Relaxed structures: P63/mmc Ti2AlC(0001) on P-3m1 La2O2S(0001)

7 cells of Ti2AlC(0001) on 4 of La2O2S(0001), with [1-540] along [11-20]; the film is strained by +0.1% and +0.1% in the plane and −0.1% along its normal. The learned potential PET-MAD placed the film on the substrate, for up to three pairs of terminations. DFT then relaxed up to 6 Å on each side of the interface, with the rest of the substrate held and the rest of the film rigid, and the same atoms of each slab alone.

The interface (14 Al, 14 C, 24 La, 24 O, 12 S and 28 Ti atoms), relaxed in r2SCAN+rVV10:
116
Lattice="8.0848 0 0 -4.0424 7.0017 0 0 0 46.08" pbc="T T F"
O -0.005 2.33 6.858
O 4.037 2.33 6.858
O -2.026 5.831 6.858
O 2.016 5.831 6.858
La 2.015 1.164 7.426
La 6.057 1.164 7.426
La -0.006 4.665 7.426
La 4.036 4.665 7.426
S 4.037 0.001 9.394
S 8.08 0.001 9.394
S 2.016 3.501 9.394
S 6.059 3.501 9.394
La -0.007 2.331 11.351
La 4.035 2.331 11.351
La -2.028 5.832 11.351
La 2.014 5.832 11.351
O 2.021 1.167 11.983
O 6.064 1.167 11.983
O 0 4.668 11.983
O 4.042 4.668 11.983
O 0 2.334 13.763
O 4.042 2.334 13.763
O -2.021 5.835 13.763
O 2.021 5.835 13.763
La 2.021 1.167 14.398
La 6.064 1.167 14.398
La 0 4.668 14.398
La 4.042 4.668 14.398
S 0 0 16.339
S 4.042 0 16.339
S -2.021 3.501 16.339
S 2.021 3.501 16.339
La 0 2.334 18.28
La 4.042 2.334 18.28
La -2.021 5.835 18.28
La 2.021 5.835 18.28
O 2.021 1.167 18.914
O 6.064 1.167 18.914
O 0 4.668 18.914
O 4.042 4.668 18.914
O 0 2.334 20.695
O 4.042 2.334 20.695
O -2.021 5.835 20.695
O 2.021 5.835 20.695
La 2.027 1.171 21.322
La 6.067 1.159 21.323
La -0.007 4.67 21.323
La 4.045 4.667 21.321
S 0.056 0.022 23.275
S 6.058 3.44 23.273
S 1.981 3.535 23.279
S 0.001 7.001 23.304
La 0.004 2.337 25.098
La 3.966 2.394 25.081
La -2.028 5.718 25.081
La 2.119 5.873 25.083
O 4.049 4.668 25.802
O 6.847 0.925 26.597
O 1.853 1.955 26.594
O -0.564 4.139 26.589
Ti 4.053 4.67 27.823
Ti 0.603 0.688 27.93
Ti 6.371 2.638 27.931
Ti 1.131 3.677 27.935
Ti 3.358 1.643 27.995
Ti -1.067 5.59 27.992
Ti 1.771 6.775 27.994
C 2.309 0.313 29.124
C 5.194 1.354 29.127
C 0.006 2.332 29.08
C 2.899 3.351 29.071
C -2.313 4.328 29.075
C 0.611 5.339 29.125
C 3.485 6.326 29.078
Ti 4.634 3.013 30.229
Ti 2.328 4.996 30.234
Ti -2.885 5.995 30.235
Ti 4.048 0 30.27
Ti 6.953 1.006 30.267
Ti 1.729 2.007 30.269
Ti -0.57 3.995 30.271
Al 0.588 0.678 32.516
Al 3.476 1.679 32.516
Al 6.363 2.679 32.516
Al 1.166 3.679 32.516
Al 4.053 4.679 32.516
Al -1.144 5.68 32.516
Al 1.743 6.68 32.516
Ti 4.054 0.009 34.764
Ti 6.941 1.009 34.764
Ti 1.744 2.009 34.764
Ti 4.631 3.009 34.764
Ti -0.566 4.01 34.764
Ti 2.321 5.01 34.764
Ti -2.876 6.01 34.764
C 2.321 0.341 35.91
C 5.208 1.342 35.91
C 0.011 2.342 35.91
C 2.899 3.342 35.91
C -2.299 4.342 35.91
C 0.589 5.343 35.91
C 3.476 6.343 35.91
Ti 0.589 0.675 37.071
Ti 3.476 1.675 37.071
Ti 6.364 2.675 37.071
Ti 1.166 3.676 37.071
Ti 4.054 4.676 37.071
Ti -1.144 5.676 37.071
Ti 1.744 6.676 37.071
Al 4.061 0.007 39.303
Al 6.948 1.008 39.303
Al 1.751 2.008 39.303
Al 4.638 3.008 39.303
Al -0.559 4.008 39.303
Al 2.328 5.009 39.303
Al -2.869 6.009 39.303

The strained slab of P63/mmc Ti2AlC(0001) alone (14 Al, 14 C and 28 Ti atoms), relaxed in r2SCAN+rVV10:
56
Lattice="8.0848 0 0 -4.0424 7.0017 0 0 0 25.6" pbc="T T F"
Ti 0.591 0.653 7.124
Ti 3.478 1.653 7.124
Ti 6.365 2.653 7.124
Ti 1.168 3.653 7.124
Ti 4.055 4.654 7.124
Ti -1.142 5.654 7.124
Ti 1.745 6.654 7.124
C 2.323 0.322 8.244
C 5.211 1.322 8.244
C 0.014 2.322 8.244
C 2.901 3.323 8.244
C -2.296 4.323 8.244
C 0.591 5.323 8.244
C 3.478 6.323 8.244
Ti 6.942 0.991 9.415
Ti 1.745 1.991 9.415
Ti 4.632 2.991 9.415
Ti -0.565 3.991 9.415
Ti 2.323 4.992 9.415
Ti -2.875 5.992 9.415
Ti 0.013 6.992 9.415
Al 0.594 0.669 11.685
Al 3.481 1.669 11.685
Al 6.369 2.669 11.685
Al 1.171 3.669 11.685
Al 4.059 4.67 11.685
Al -1.139 5.67 11.685
Al 1.749 6.67 11.685
Ti 6.947 0.999 13.932
Ti 1.749 1.999 13.932
Ti 4.637 3 13.932
Ti -0.561 4 13.932
Ti 2.327 5 13.932
Ti -2.871 6 13.932
Ti 0.017 7.001 13.932
C 2.327 0.332 15.078
C 5.214 1.332 15.078
C 0.017 2.332 15.078
C 2.904 3.332 15.078
C -2.293 4.333 15.078
C 0.594 5.333 15.078
C 3.482 6.333 15.078
Ti 0.594 0.665 16.239
Ti 3.482 1.665 16.239
Ti 6.369 2.666 16.239
Ti 1.172 3.666 16.239
Ti 4.059 4.666 16.239
Ti -1.138 5.666 16.239
Ti 1.749 6.667 16.239
Al 6.953 0.998 18.471
Al 1.756 1.998 18.471
Al 4.644 2.998 18.471
Al -0.554 3.999 18.471
Al 2.333 4.999 18.471
Al -2.864 5.999 18.471
Al 0.024 6.999 18.471

The interface (14 Al, 14 C, 24 La, 24 O, 12 S and 28 Ti atoms), relaxed in r2SCAN+rVV10:
116
Lattice="8.0848 0 0 -4.0424 7.0017 0 0 0 46.08" pbc="T T F"
O -0.005 2.33 6.793
O 4.037 2.33 6.793
O -2.026 5.831 6.793
O 2.016 5.831 6.793
La 2.015 1.164 7.361
La 6.057 1.164 7.361
La -0.006 4.665 7.361
La 4.036 4.665 7.361
S 4.037 0.001 9.328
S 8.08 0.001 9.328
S 2.016 3.501 9.328
S 6.059 3.501 9.328
La -0.007 2.331 11.286
La 4.035 2.331 11.286
La -2.028 5.832 11.286
La 2.014 5.832 11.286
O 2.021 1.167 11.918
O 6.064 1.167 11.918
O 0 4.668 11.918
O 4.042 4.668 11.918
O 0 2.334 13.698
O 4.042 2.334 13.698
O -2.021 5.835 13.698
O 2.021 5.835 13.698
La 2.021 1.167 14.332
La 6.064 1.167 14.332
La 0 4.668 14.332
La 4.042 4.668 14.332
S 0 0 16.273
S 4.042 0 16.273
S -2.021 3.501 16.273
S 2.021 3.501 16.273
La 0 2.334 18.215
La 4.042 2.334 18.215
La -2.021 5.835 18.215
La 2.021 5.835 18.215
O 2.021 1.167 18.849
O 6.064 1.167 18.849
O 0 4.668 18.849
O 4.042 4.668 18.849
O 0 2.334 20.629
O 4.042 2.334 20.629
O -2.021 5.835 20.629
O 2.021 5.835 20.629
La 2.021 1.167 21.278
La 6.059 1.161 21.259
La 0.006 4.669 21.259
La 4.038 4.673 21.259
S 6.058 3.502 23.189
S 2.043 3.635 23.208
S 0.099 6.92 23.208
S 3.912 6.948 23.21
O 2.004 1.168 25.1
La 4.016 2.235 25.088
La 0.085 2.363 25.063
La -2.09 5.901 25.083
La 2.009 5.832 25.237
O 6.22 1.367 25.976
O 4.14 4.442 25.966
O -0.235 4.687 25.97
Al 6.363 1.536 27.805
Al 4.203 4.228 27.794
Al -0.44 4.777 27.797
Al 0.845 0.036 28.095
Al 3.599 0.719 28.073
Al 1.615 2.761 28.088
Al 2.033 5.847 28.273
Ti 4.879 2.177 30.168
Ti -0.275 3.149 30.169
Ti -2.593 5.201 30.169
Ti 7.22 0.186 30.276
Ti 2.019 1.176 30.314
Ti 2.597 4.169 30.278
Ti 0.282 6.18 30.276
C -2.026 3.511 31.311
C 5.47 0.523 31.399
C 0.276 1.522 31.419
C 3.184 2.512 31.413
C 0.859 4.496 31.4
C 3.765 5.516 31.4
C -1.452 6.498 31.414
Ti 6.623 1.866 32.519
Ti 4.353 3.842 32.52
Ti -0.882 4.819 32.514
Ti 2.017 5.846 32.545
Ti 3.757 0.847 32.551
Ti 1.434 2.848 32.553
Ti -3.182 6.835 32.55
Al 7.208 0.176 34.817
Al 2.011 1.176 34.817
Al 4.898 2.176 34.817
Al -0.299 3.176 34.817
Al 2.588 4.177 34.817
Al -2.609 5.177 34.817
Al 0.278 6.177 34.817
Ti 3.743 0.842 37.074
Ti 6.631 1.842 37.074
Ti 1.433 2.843 37.074
Ti 4.321 3.843 37.074
Ti -0.877 4.843 37.074
Ti 2.011 5.843 37.074
Ti -3.187 6.844 37.074
C 5.475 0.508 38.222
C 0.278 1.509 38.222
C 3.165 2.509 38.222
C 6.053 3.509 38.222
C 0.855 4.509 38.222
C 3.743 5.51 38.222
C -1.455 6.51 38.222
Ti 7.206 0.175 39.37
Ti 2.009 1.175 39.37
Ti 4.896 2.176 39.37
Ti -0.301 3.176 39.37
Ti 2.586 4.176 39.37
Ti -2.611 5.176 39.37
Ti 0.276 6.177 39.37

The strained slab of P63/mmc Ti2AlC(0001) alone (14 Al, 14 C and 28 Ti atoms), relaxed in r2SCAN+rVV10:
56
Lattice="8.0848 0 0 -4.0424 7.0017 0 0 0 25.6" pbc="T T F"
Al 3.746 0.85 7.125
Al 6.633 1.85 7.125
Al 1.436 2.851 7.125
Al 4.323 3.851 7.125
Al -0.874 4.851 7.125
Al 2.013 5.851 7.125
Al -3.184 6.852 7.125
Ti 7.212 0.174 9.345
Ti 2.015 1.175 9.345
Ti 4.902 2.175 9.345
Ti -0.295 3.175 9.345
Ti 2.592 4.175 9.345
Ti -2.605 5.175 9.345
Ti 0.282 6.176 9.345
C 5.477 0.51 10.506
C 0.279 1.51 10.506
C 3.167 2.51 10.506
C 6.054 3.51 10.506
C 0.857 4.511 10.506
C 3.744 5.511 10.506
C -1.453 6.511 10.506
Ti 3.742 0.844 11.643
Ti 6.63 1.844 11.643
Ti 1.432 2.844 11.643
Ti 4.32 3.844 11.643
Ti -0.878 4.845 11.643
Ti 2.01 5.845 11.643
Ti -3.188 6.845 11.643
Al 7.206 0.175 13.918
Al 2.009 1.175 13.918
Al 4.896 2.176 13.918
Al -0.301 3.176 13.918
Al 2.586 4.176 13.918
Al -2.611 5.177 13.918
Al 0.276 6.177 13.918
Ti 3.741 0.842 16.175
Ti 6.629 1.842 16.175
Ti 1.431 2.842 16.175
Ti 4.319 3.843 16.175
Ti -0.879 4.843 16.175
Ti 2.009 5.843 16.175
Ti -3.189 6.843 16.175
C 5.473 0.508 17.323
C 0.276 1.508 17.323
C 3.163 2.509 17.323
C 6.051 3.509 17.323
C 0.853 4.509 17.323
C 3.741 5.509 17.323
C -1.457 6.51 17.323
Ti 7.204 0.175 18.471
Ti 2.006 1.175 18.471
Ti 4.894 2.175 18.471
Ti -0.303 3.176 18.471
Ti 2.584 4.176 18.471
Ti -2.613 5.176 18.471
Ti 0.274 6.176 18.471
